Relaxed crystal structures

NaMgSb (Pnma), relaxed in r2SCAN:
{"group": "Pnma", "cell": {"a": 7.944, "b": 4.678, "c": 8.487}, "sites": [["Mg", "4c", 0.1433, 0.25, 0.0703], ["Na", "4c", 0.0179, 0.25, 0.6713], ["Sb", "4c", 0.279, 0.25, 0.3875]]}

KMgSb (F-43m), relaxed in r2SCAN:
{"group": "F-43m", "cell": {"a": 7.386}, "sites": [["K", "4b", 0.5, 0.5, 0.5], ["Mg", "4a", 0, 0, 0], ["Sb", "4c", 0.25, 0.25, 0.25]]}
